Relaxed structures: amorphous SiO2/HfO2 with an oxide layer of 75% Ce and 25% Y

Each slab has the added oxide between SiO2 below and HfO2 above. Learned potentials melted, quenched and relaxed it. DFT then relaxed only its middle, for up to 12 steps.

A slab (Ce6Hf24O111Si24Y2), relaxed in r2SCAN:
167
Lattice="10.5 0 0 0 10.5 0 0 0 29" pbc="T T F"
O 7.79 6.24 5.093
O 4.939 6.402 5.145
O 10.41 6.859 5.084
O 6.233 4.165 5.319
O 9.533 4.225 5.424
O 2.525 7.428 5.468
O 0.733 9.463 5.455
O 2.498 0.951 5.634
Si 6.339 5.727 5.649
O 10.414 1.648 5.74
O 7.831 2.153 5.715
Si 9.263 5.832 5.676
Si 0.988 7.881 5.804
O 5.089 1.95 5.878
Si 1.001 0.464 6.082
Si 9.294 2.764 6.149
Si 6.422 2.822 6.186
Si 3.802 6.824 6.261
Si 3.625 1.691 6.545
O 2.949 3.075 7.032
O 4.55 7.909 7.226
O 3.467 5.588 7.294
O 6.349 5.993 7.255
O 9.305 6.053 7.3
O 0.857 7.606 7.406
O 1.061 4.887 7.643
O 0.977 0.293 7.687
O 7.126 8.416 7.73
O 3.947 0.714 7.779
O 9.174 3.035 7.773
O 6.599 3.22 7.773
Si 2.572 4.368 7.906
Si 0.24 6.236 8.036
Si 5.906 7.375 7.961
O 9.079 9.995 8.419
O 6.504 0.295 8.524
Si 7.565 9.588 8.749
Si 7.905 3.385 8.75
Si 0.021 0.016 8.944
Si 4.945 0.599 9.035
O 2.973 4.06 9.415
O 7.844 4.811 9.54
O 5.611 7.2 9.525
O 0.224 6.451 9.606
O 4.808 2.004 9.833
O 4.421 9.835 9.9
O 8.127 2.299 9.95
O 7.466 8.91 10.241
O 0.507 0.228 10.37
Si 3.984 3.315 10.453
Si 6.391 7.809 10.813
Si 7.808 5.186 11.126
O 5.073 4.2 11.194
Si 0.24 6.316 11.206
O 7.005 6.506 11.535
Si 4.131 9.449 11.468
Si 8.242 2.314 11.589
O 9.324 5.615 11.589
O 3.088 2.767 11.683
O 2.804 8.529 11.719
O 1.289 5.332 11.901
O 0.333 7.775 11.871
O 5.388 8.489 11.871
O 7.658 3.853 12.057
O 7.163 1.323 12.216
O 9.735 2.359 12.198
O 3.969 0.306 12.266
Si 1.582 8.298 12.774
Y 1.977 1.324 12.902
Ce 5.269 2.22 12.887
Ce 3.075 5.169 13.367
O 1.122 9.709 13.426
Ce 10.034 4.167 13.518
O 1.538 3.379 13.743
O 4.784 4.095 13.898
O 1.974 7.266 13.956
O 3.623 1.709 14.34
O 9.368 0.108 14.493
Si 0.325 10.13 14.864
O 6.19 2.166 15.002
O 10.062 5.727 15.041
O 4.143 9.56 15.165
O 1.265 0.907 15.253
O 9.906 3.027 15.337
O 2.481 5.118 15.343
O 5.095 6.163 15.323
O 7.562 4.492 15.545
Y 8.205 1.347 15.743
Hf 5.625 4.266 15.811
Hf 4.838 0.766 15.896
O 0.356 8.918 15.941
Ce 1.996 2.898 16.03
Hf 1.149 6.76 16.073
Hf 4.524 7.88 16.087
O 6.601 10.294 16.136
O 4.149 2.812 16.656
Hf 9.217 4.465 16.665
O 2.83 7.436 16.831
O 0.75 4.789 17.173
O 8.694 0.18 17.514
O 8.61 2.796 17.632
O 5.507 8.082 17.785
O 4.894 0.386 17.871
O 5.839 4.517 17.863
O 0.391 7.375 17.868
Hf 10.123 9.394 18.062
O 1.712 2.264 18.154
Hf 6.839 9.785 18.176
O 8.379 8.281 18.275
O 8.413 5.312 18.396
O 1.542 9.739 18.713
Si 6.942 4.81 18.981
Ce 4.847 2.009 19.336
Ce 1.538 4.502 19.314
O 3.033 6.228 19.322
O 6.949 0.922 19.401
Hf 8.683 1.973 19.476
O 10.051 0.537 19.606
Hf 4.984 7.417 19.65
Hf 1.672 7.746 19.55
Hf 1.529 1.054 19.725
Hf 8.869 6.951 19.701
O 6.677 6.135 19.876
O 7.03 3.514 19.969
O 0.156 6.02 19.982
O 3.433 0.803 20.11
O 10.332 3.223 20.074
O 3.313 3.525 20.097
O 10.228 8.515 20.088
O 3.432 8.604 20.133
O 6.481 8.772 20.054
O 1.565 2.181 21.718
O 5.063 2.179 21.718
O 8.564 2.18 21.72
O 1.562 7.43 21.72
O 5.064 7.43 21.722
O 8.564 7.43 21.722
O 1.568 4.706 21.912
O 5.064 4.705 21.915
O 8.565 4.703 21.918
O 1.565 9.955 21.914
O 5.067 9.955 21.914
O 8.564 9.954 21.919
Hf 3.315 3.591 22.203
Hf 6.813 3.592 22.203
Hf 10.316 3.591 22.203
Hf 3.315 8.842 22.203
Hf 6.814 8.841 22.208
Hf 10.315 8.841 22.206
Hf 1.566 0.928 23.301
Hf 5.066 0.926 23.302
Hf 8.565 0.926 23.303
Hf 1.566 6.175 23.302
Hf 5.064 6.176 23.304
Hf 8.566 6.176 23.304
O 3.315 2.219 23.675
O 6.811 2.218 23.674
O 10.316 2.218 23.672
O 3.316 5.028 23.73
O 6.813 5.029 23.728
O 10.318 5.026 23.727
O 3.311 7.469 23.673
O 6.814 7.468 23.679
O 10.315 7.466 23.676
O 3.316 10.279 23.728
O 6.814 10.279 23.733
O 10.316 10.279 23.729

A slab (Ce6Hf24O111Si24Y2), relaxed in r2SCAN:
167
Lattice="10.5 0 0 0 10.5 0 0 0 29" pbc="T T F"
O 7.074 5.351 5.025
O 8.519 3.264 5.096
O 4.987 6.878 5.185
O 9.658 9.838 5.217
O 0.181 1.954 5.365
O 0.359 4.674 5.377
O 10.15 7.222 5.388
O 5.812 2.971 5.463
O 3.707 4.437 5.5
O 2.232 6.563 5.455
O 7.643 7.976 5.466
Si 7.146 3.866 5.694
Si 6.57 6.749 5.676
Si 9.993 3.36 5.788
Si 3.713 6.039 5.848
Si 9.18 8.419 5.893
Si 0.029 0.477 6.016
Si 0.732 6.16 5.957
O 3.584 1.677 6.108
Si 4.358 3.107 6.197
O 1.559 10.446 6.225
Si 2.772 0.63 7.067
O 7.267 3.893 7.318
O 6.54 6.491 7.264
O 9.819 3.483 7.399
O 9.779 0.637 7.461
O 3.912 6.239 7.452
O 9.44 8.628 7.512
O 0.684 6.24 7.587
O 3.672 9.899 7.668
O 4.418 3.445 7.767
O 2.139 1.494 8.295
Si 8.556 4.02 8.273
Si 5.299 6.483 8.276
Si 9.726 9.904 8.537
O 8.817 5.601 8.596
O 5.232 8.004 8.861
Si 4.227 9.275 9.073
Si 4.269 3.914 9.274
Ce 10.126 6.999 9.282
O 0.692 10.108 9.259
O 5.3 5.258 9.411
O 2.793 4.477 9.629
Si 1.445 1.006 9.685
O 8.616 3.294 9.71
O 9.054 9.02 9.734
O 2.928 8.742 9.879
O 4.924 10.494 9.868
O 0.308 1.996 10.24
O 4.584 2.631 10.17
O 0.336 4.609 10.56
O 1.655 6.679 10.678
O 2.625 0.921 10.765
Si 4.26 1.155 10.836
Si 9.893 3.228 10.751
Si 1.91 5.034 10.874
Si 2.751 7.853 11.225
O 4.154 7.16 11.537
O 5.998 3.724 12.155
O 2.676 4.731 12.238
O 4.776 1.038 12.311
O 9.427 3.191 12.257
Ce 5.293 5.491 12.273
O 2.105 8.575 12.488
O 7.645 6.091 12.586
O 7.51 8.725 13.173
Si 7.35 7.192 13.728
Y 5.384 2.417 13.823
Ce 9.043 4.524 13.983
O 0.533 5.071 14.113
O 2.972 2.329 14.219
O 5.781 7.001 14.179
O 4.609 4.672 14.337
Si 7.627 9.823 14.344
O 6.707 0.622 14.419
Ce 2.437 4.34 14.63
Y 2.226 8.816 14.554
O 9.239 9.975 14.589
O 7.344 3.464 14.7
O 8.284 6.772 14.991
O 1.193 0.242 15.123
O 9.601 1.998 15.272
Si 10.134 0.524 15.528
O 2.849 6.834 15.612
O 0.555 7.704 15.708
O 7.065 9.07 15.732
Hf 2.79 1.371 15.991
O 4.813 1.756 16.006
O 3.716 9.817 16.007
Ce 5.263 6.035 16.154
Hf 5.733 0.051 16.377
Hf 8.085 2.756 16.473
O 9.416 4.313 16.463
O 2.121 3.09 16.628
Si 1.625 6.962 16.695
Ce 9.072 8.261 16.668
O 3.852 4.824 16.83
O 9.836 10.496 17.036
O 6.753 4.232 17.156
O 7.31 0.998 17.267
O 1.33 5.681 17.695
O 4.709 7.723 17.762
O 2.142 0.532 17.897
O 9.319 6.603 17.933
O 1.811 8.089 17.861
Hf 3.34 9.414 18.349
O 5.066 10.465 18.265
O 8.975 2.6 18.407
Hf 2.849 4.183 18.438
Hf 9.872 4.452 18.415
O 8.446 9.004 18.595
Si 6.653 4.317 18.774
Hf 8.617 0.545 18.945
O 5.334 5.228 18.96
O 1.051 3.315 19.057
O 3.578 2.582 19.286
O 7.965 5.033 19.421
O 6.357 2.903 19.45
Hf 1.646 1.458 19.645
Hf 4.926 7.017 19.687
Hf 5.212 1.35 19.755
Hf 1.443 7.028 19.774
Hf 8.707 7.242 19.787
O 10.394 0.528 19.978
O 3.059 5.52 20.017
O 6.747 7.554 19.993
O 3.237 8.165 19.974
O 10.421 5.575 20.133
O 3.327 0.212 20.166
O 6.964 0.32 20.15
O 10.455 8.185 20.168
O 1.609 1.401 21.816
O 5.114 1.398 21.815
O 8.612 1.401 21.819
O 5.114 6.649 21.813
O 8.615 6.649 21.813
O 1.609 6.652 21.817
O 1.612 4.122 22.012
O 5.112 4.121 22.006
O 8.613 4.121 22.014
O 1.611 9.374 22.015
O 5.113 9.37 22.009
O 8.611 9.372 22.009
Hf 3.362 5.237 22.297
Hf 6.863 5.236 22.295
Hf 10.363 5.238 22.301
Hf 3.363 10.486 22.298
Hf 6.862 10.488 22.3
Hf 10.36 10.488 22.301
Hf 1.612 2.65 23.401
Hf 8.611 2.65 23.405
Hf 5.112 2.65 23.398
Hf 1.611 7.9 23.402
Hf 5.113 7.899 23.398
Hf 8.611 7.899 23.399
O 3.361 1.353 23.77
O 6.862 1.355 23.775
O 10.362 1.355 23.776
O 3.363 3.795 23.824
O 6.858 3.798 23.826
O 10.363 3.798 23.828
O 3.364 6.603 23.771
O 6.863 6.604 23.768
O 10.36 6.605 23.776
O 3.363 9.045 23.825
O 6.861 9.046 23.826
O 10.359 9.048 23.827

A slab (Ce6Hf24O111Si24Y2), relaxed in r2SCAN:
167
Lattice="10.5 0 0 0 10.5 0 0 0 29" pbc="T T F"
O 1.726 0.815 5.018
O 8.563 4.352 5.072
O 9.904 9.843 5.139
O 4.494 1.259 5.217
O 8.873 7.211 5.151
O 7.326 1.817 5.342
O 9.898 2.016 5.376
O 2.766 3.223 5.399
O 5.592 3.574 5.623
Si 0.227 0.651 5.68
Si 2.967 1.622 5.71
Si 8.208 5.837 5.728
O 6.58 5.995 5.681
Si 8.563 2.838 5.758
Si 5.797 2.002 5.885
O 1.761 5.754 5.904
Si 9.53 8.482 5.967
Si 2.728 4.519 6.353
Si 5.654 4.928 6.489
O 0.451 7.987 6.521
O 4.114 5.325 6.614
Si 1.43 6.865 7.055
O 8.553 8.902 7.18
O 0.432 0.506 7.296
O 2.876 1.287 7.305
O 8.64 5.703 7.299
O 8.455 3.114 7.371
O 5.712 1.647 7.456
O 2.737 7.598 7.685
O 2.188 3.916 7.768
O 6.353 4.644 7.935
Si 7.969 4.474 8.145
Si 1.719 0.686 8.28
O 0.811 6.047 8.307
O 6.681 10.021 8.598
Si 8.082 9.222 8.678
Si 6.201 1.024 8.821
O 2.262 9.813 8.908
Si 1.325 4.635 8.961
Si 2.99 8.371 9.116
O 4.616 8.53 9.332
O 1.58 1.706 9.537
O 10.48 3.841 9.504
O 7.376 7.921 9.526
O 9.31 9.854 9.522
O 7.401 1.782 9.632
O 8.117 4.702 9.716
O 4.901 1.067 9.77
O 5.389 6.224 10.191
Si 5.809 7.809 10.163
O 2.193 4.875 10.272
O 2.393 7.745 10.475
O 5.108 3.629 10.6
Si 9.373 4.224 10.633
Si 4.874 2.085 11.011
Si 1.63 1.503 11.137
Si 9.705 10.028 11.118
Si 7.708 1.792 11.243
O 0.712 0.134 11.338
Si 5.187 5.086 11.32
O 8.707 3.036 11.525
O 3.364 1.754 11.599
O 9.773 5.494 11.553
O 8.549 0.501 11.734
O 6.02 8.283 11.718
O 9.474 8.572 11.772
O 6.212 1.762 11.935
Ce 1.717 6.22 11.903
O 1.169 2.599 12.181
O 3.877 5.104 12.296
Ce 8.179 6.998 12.257
O 6.343 5.39 12.467
O 0.776 7.16 13.413
Hf 2.761 2.747 13.569
O 3.49 7.133 13.665
Ce 4.528 9.015 13.663
O 2.988 0.727 13.917
O 1.548 4.479 14.019
O 4.438 3.491 14.248
Hf 4.844 5.432 14.207
O 8.428 7.009 14.35
O 5.696 10.435 14.421
O 5.872 7.437 14.612
O 0.171 0.178 14.921
Y 1.833 6.929 15.239
O 6.732 5.201 15.316
Si 7.161 6.777 15.341
Si 0.83 3.88 15.387
O 1.798 2.52 15.482
O 9.813 3.279 15.476
Hf 1.97 0.402 15.569
O 2.861 8.999 15.613
Hf 9.186 1.124 15.824
O 7.369 2.116 15.92
O 3.72 5.731 15.946
O 7.969 10.003 16.119
Hf 5.905 0.734 16.238
O 1.044 5.119 16.418
O 3.987 1.183 16.749
Y 8.056 4.104 16.802
O 7.495 7.133 16.893
O 5.383 9.231 16.965
O 9.899 1.272 17.571
Hf 3.458 8.922 17.623
O 1.829 7.363 17.701
Hf 7.443 8.994 17.718
O 1.818 10.469 17.664
O 6.29 3.824 17.881
Ce 3.004 5.331 17.922
O 6.767 0.424 18.181
O 1.985 3.353 18.275
O 4.306 7.274 18.413
Hf 2.885 1.513 18.526
O 9.616 4.689 18.608
O 9.2 8.786 18.789
O 3.842 10.135 19.209
Ce 0.233 7.163 19.378
Ce 10.294 0.276 19.51
O 4.502 2.083 19.508
Hf 0.36 3.582 19.627
Hf 5.87 3.591 19.714
O 4.383 5.089 19.698
Hf 5.639 0.313 19.789
Hf 5.541 6.806 19.866
O 6.472 8.74 19.89
O 9.569 2.066 20.036
O 1.406 5.377 20.102
O 1.612 1.69 20.152
O 6.909 5.422 20.217
O 1.216 8.789 20.153
O 6.846 1.888 20.338
O 0.326 0.094 21.865
O 5.574 0.095 21.871
O 0.328 3.594 21.864
O 5.578 3.594 21.87
O 0.326 7.096 21.865
O 5.576 7.097 21.87
O 2.853 0.096 22.065
O 8.103 0.096 22.068
O 2.857 3.595 22.064
O 8.105 3.596 22.067
O 2.855 7.095 22.064
O 8.103 7.098 22.068
Hf 1.743 1.846 22.348
Hf 1.744 5.344 22.349
Hf 1.741 8.845 22.349
Hf 6.992 1.846 22.356
Hf 6.993 5.346 22.354
Hf 6.99 8.847 22.357
Hf 4.325 0.095 23.455
Hf 9.579 0.095 23.452
Hf 4.329 3.594 23.454
Hf 9.581 3.595 23.452
Hf 4.326 7.094 23.454
Hf 9.579 7.096 23.452
O 0.374 1.846 23.82
O 5.623 1.845 23.827
O 0.375 5.343 23.82
O 5.623 5.345 23.825
O 0.374 8.846 23.823
O 5.622 8.845 23.829
O 3.181 1.846 23.877
O 8.434 1.846 23.881
O 3.182 5.345 23.878
O 8.435 5.348 23.88
O 3.181 8.845 23.876
O 8.434 8.847 23.881

A slab (Ce6Hf24O111Si24Y2), relaxed in r2SCAN:
167
Lattice="10.5 0 0 0 10.5 0 0 0 29" pbc="T T F"
O 9.453 1.031 5.061
O 2.692 1.472 5.073
O 0.976 9.902 5.053
O 3.424 9.337 5.246
O 3.265 4.152 5.296
O 4.354 6.725 5.319
O 9.105 8.671 5.26
O 8.498 3.562 5.442
Si 9.963 10.041 5.572
O 0.69 3.065 5.691
O 5.934 4.643 5.731
Si 2.359 10.477 5.668
Si 2.338 2.895 5.823
O 8.193 6.123 5.786
Si 9.647 2.476 5.856
Si 4.397 5.188 5.934
Si 4.208 8.184 6.066
Si 7.524 4.675 6.171
O 5.645 8.907 6.344
Si 8.807 7.499 6.393
O 9.979 10.101 7.194
O 2.252 0.192 7.3
O 10.143 7.243 7.256
O 9.347 2.107 7.419
O 2.799 2.696 7.38
O 3.351 7.867 7.419
O 7.481 0.161 7.546
O 3.961 5.355 7.502
O 7.769 8.031 7.5
Si 6.704 9.219 7.529
O 7.533 4.379 7.757
Si 9.003 0.622 7.976
Si 2.952 1.328 8.245
Si 3.072 6.487 8.254
O 1.5 6.109 8.388
O 4.458 0.77 8.508
Si 0.383 7.259 8.675
O 5.951 9.03 8.957
O 6.572 2.317 9.055
Si 6.944 3.888 9.145
O 1.276 8.478 9.411
O 5.55 4.578 9.541
O 9.025 0.642 9.552
O 2.157 1.345 9.656
Si 5.357 1.51 9.681
O 3.749 6.49 9.758
O 9.853 7.287 9.993
O 8.079 4.185 10.224
Si 5.068 5.819 10.429
O 6.361 6.82 10.368
Si 6.263 8.432 10.412
O 4.299 2.429 10.533
Si 0.389 8.442 10.799
O 5.948 0.541 10.871
Si 2.942 1.677 11.031
O 7.667 8.857 11.081
O 5.01 8.766 11.423
O 10.436 9.852 11.409
Y 8.482 0.476 11.557
O 10.019 3.138 11.553
Si 8.491 3.701 11.709
O 3.452 0.357 11.86
O 2.054 2.586 11.97
O 4.908 5.436 11.987
Si 4.971 10.273 12.006
O 7.561 2.504 12.248
O 0.549 7.657 12.218
Ce 8.628 7.15 12.343
O 8.579 5.109 12.54
Si 0.599 2.662 12.66
O 0.023 1.251 13.255
O 6.492 7.116 13.414
Si 5.434 5.814 13.494
O 8.466 9.501 13.505
O 5.626 10.462 13.452
Y 0.153 9.494 13.733
O 0.768 3.637 13.926
O 6.376 4.63 14.128
O 4.116 5.964 14.418
Ce 6.054 2.221 14.511
O 9.638 7.492 14.46
O 4.097 2.929 14.611
O 8.179 2.017 14.915
Ce 6.906 8.871 15.016
Ce 2.658 4.474 15.213
Ce 10.133 2.156 15.503
O 9.236 5.222 15.6
Si 10.167 6.574 15.707
O 0.438 10.499 15.694
O 1.249 6.156 15.771
Hf 7.317 5.059 15.956
O 6.359 10.373 16.142
O 6.587 6.865 16.212
O 1.376 3.152 16.336
O 6.396 3.313 16.368
O 10.11 7.506 17.052
O 10.236 1.705 17.813
Ce 1.092 10.26 17.828
O 2.477 4.942 17.976
O 7.695 5.012 17.996
O 2.205 8.356 17.996
O 5.021 8.529 18.005
O 2.346 1.5 18.109
O 5.063 1.489 18.075
O 10.423 4.878 18.118
O 5.2 5.045 18.091
O 7.569 8.572 18.064
O 7.563 1.476 18.162
Hf 1.115 6.563 18.221
Hf 1.102 3.234 18.43
Hf 6.237 3.169 18.427
Hf 6.204 6.864 18.37
Hf 6.24 10.277 18.358
O 9.988 10.081 19.32
Hf 3.687 1.447 19.614
Hf 8.947 1.454 19.552
Hf 3.753 5.011 19.592
Hf 8.992 4.965 19.58
O 10.083 6.85 19.633
Hf 8.819 8.446 19.615
Hf 3.605 8.509 19.557
O 4.812 10.212 19.846
O 4.798 3.236 19.868
O 10.075 3.165 19.872
O 4.785 6.805 19.853
O 7.564 3.289 20.018
O 2.263 6.67 19.99
O 7.518 6.724 20.004
O 2.285 10.2 19.989
O 2.311 3.268 20.058
O 7.535 10.229 20.065
O 3.426 1.485 21.701
O 8.677 1.484 21.702
O 3.426 4.979 21.698
O 8.675 4.981 21.703
O 3.424 8.484 21.696
O 8.674 8.482 21.701
O 0.898 1.487 21.897
O 6.148 1.48 21.89
O 0.896 4.983 21.894
O 6.148 4.977 21.895
O 0.897 8.484 21.896
O 6.146 8.478 21.893
Hf 2.016 3.235 22.185
Hf 7.266 3.229 22.183
Hf 2.011 6.733 22.18
Hf 7.262 6.729 22.184
Hf 2.013 10.235 22.183
Hf 7.263 10.23 22.183
Hf 4.68 1.478 23.284
Hf 9.929 1.484 23.288
Hf 4.677 4.976 23.284
Hf 9.928 4.981 23.287
Hf 4.675 8.478 23.281
Hf 9.925 8.482 23.286
O 0.577 3.235 23.713
O 3.385 3.233 23.66
O 5.827 3.225 23.709
O 8.634 3.232 23.66
O 0.573 6.731 23.709
O 3.381 6.734 23.651
O 5.822 6.727 23.708
O 8.63 6.735 23.659
O 0.574 10.234 23.708
O 3.382 10.23 23.655
O 5.824 10.229 23.705
O 8.632 10.232 23.658

A slab (Ce6Hf24O111Si24Y2), relaxed in r2SCAN:
167
Lattice="10.5 0 0 0 10.5 0 0 0 29" pbc="T T F"
O 9.097 1.572 5.041
O 8.231 4.339 5.13
O 7.171 6.848 5.131
O 8.261 9.441 5.187
O 0.413 10.182 5.43
Si 9.341 0.075 5.692
Si 8.939 3.014 5.833
O 5.529 4.785 5.802
Si 7.1 5.345 5.812
Si 7.196 8.347 5.819
O 5.653 8.899 5.837
O 3.192 10.084 5.782
O 5.599 0.946 6.016
O 10.487 3.394 6.344
O 2.897 3.779 6.254
Si 4.717 10.113 6.402
Si 1.708 10.411 6.414
O 1.726 1.472 6.853
O 7.702 2.66 6.857
Si 1.526 3.075 6.918
Si 4.393 4.19 6.86
Si 6.295 1.896 7.154
O 9.164 0.213 7.31
O 7.702 8.119 7.348
O 7.541 5.536 7.371
O 5.116 2.912 7.556
O 1.435 9.415 7.67
O 4.487 10.1 8.011
O 4.138 5.215 8.093
O 6.744 0.899 8.345
Si 7.386 6.855 8.315
O 1.603 3.578 8.451
Si 8.28 0.438 8.63
O 3.178 7.486 8.554
O 5.848 6.997 8.814
Si 2.048 8.586 8.909
Si 4.313 6.444 9.106
O 8.662 6.723 9.37
O 0.634 7.996 9.358
Si 4.095 0.019 9.519
O 7.802 9.566 9.485
O 3.596 1.56 9.688
O 9.149 1.195 9.753
Si 0.958 4.044 9.877
O 2.835 9.587 9.932
O 0.651 5.621 9.978
Si 10.152 6.928 10.032
O 10.032 3.464 10.371
O 5.382 10.34 10.482
O 4.037 6.033 10.639
Si 6.833 9.688 10.791
O 2.145 3.537 10.919
Si 3.255 2.295 11.084
Si 9.385 0.617 11.262
O 0.082 10.072 11.259
O 9.969 7.537 11.516
O 7.563 3.131 11.57
O 4.524 3.07 11.724
Si 9.144 3.328 11.731
O 7.926 0.018 11.792
O 6.536 8.482 11.788
O 2.661 1.181 12.104
O 9.683 1.849 12.318
Si 0.287 8.772 12.282
O 1.869 8.551 12.497
Ce 3.592 5.048 12.583
O 9.451 4.55 12.719
Hf 6.256 2.773 13.051
O 5.747 0.948 13.356
O 4.297 6.834 13.488
O 7.997 6.789 13.512
Hf 7.701 8.797 13.451
O 9.768 9.191 13.497
Ce 3.856 8.803 13.619
Si 2.495 1.382 13.729
O 5.492 4.584 13.665
Si 9.191 5.731 13.819
O 0.102 6.526 13.814
O 2.745 2.935 14.018
O 1.154 0.754 14.349
O 3.501 0.327 14.51
O 2.349 5.396 14.501
O 7.599 2.542 14.63
O 6.085 8.24 14.59
Y 9.565 0.868 14.788
O 7.758 10.225 14.837
Si 1.308 6.575 14.905
O 2.023 8.033 15.023
O 8.585 5.111 15.181
Ce 6.106 6.15 15.164
Ce 5.991 0.913 15.637
O 4.969 2.658 15.642
Y 3.136 3.784 16.05
O 4.144 9.09 16.114
O 9.995 2.506 16.164
O 0.497 6.157 16.212
O 4.412 5.585 16.419
Ce 2.05 9.917 16.353
Hf 8.186 3.499 16.455
O 10.437 10.134 16.617
O 6.775 4.839 17.068
O 2.062 1.475 17.424
O 7.346 1.935 17.376
O 6.995 9.869 17.573
O 4.781 0.73 17.748
O 1.497 4.287 17.723
O 6.003 7.33 17.825
Hf 5.137 9.133 17.827
O 1.107 8.03 17.86
Hf 0.31 2.395 18.023
Hf 10.395 5.884 17.997
O 9.414 4.144 18.081
Hf 5.302 5.369 18.323
O 9.041 7.363 18.404
Hf 10.005 9.363 18.495
O 9.51 1.019 18.746
O 4.041 3.683 18.651
O 3.373 9.403 18.847
Hf 7.414 0.722 19.081
O 3.514 6.264 19.156
Ce 3.83 1.344 19.396
Hf 7.325 7.799 19.445
Hf 2.397 4.487 19.489
Hf 2.26 7.885 19.461
O 8.472 9.479 19.739
O 1.371 2.674 19.823
O 0.95 6.03 19.796
O 5.959 9.405 19.848
O 5.897 1.996 19.858
O 6.344 6.028 19.931
O 0.853 9.389 19.945
O 2.198 0.741 21.548
O 2.201 4.245 21.549
O 7.45 0.748 21.554
O 7.451 4.239 21.554
O 2.2 7.743 21.553
O 7.45 7.743 21.553
O 4.922 0.744 21.744
O 10.171 0.743 21.743
O 4.923 4.242 21.747
O 10.173 4.244 21.745
O 4.924 7.742 21.748
O 10.171 7.743 21.747
Hf 0.787 2.494 22.029
Hf 6.04 2.493 22.04
Hf 0.788 5.994 22.035
Hf 6.037 5.992 22.037
Hf 0.788 9.493 22.033
Hf 6.037 9.494 22.035
Hf 3.451 0.741 23.133
Hf 8.703 0.743 23.138
Hf 3.451 4.241 23.136
Hf 8.703 4.242 23.138
Hf 3.452 7.742 23.137
Hf 8.702 7.742 23.137
O 2.157 2.494 23.503
O 7.408 2.496 23.517
O 2.157 5.993 23.51
O 7.408 5.994 23.51
O 2.157 9.497 23.508
O 7.407 9.496 23.508
O 4.598 2.49 23.562
O 9.851 2.492 23.558
O 4.598 5.991 23.561
O 9.849 5.993 23.561
O 4.598 9.492 23.559
O 9.849 9.493 23.561
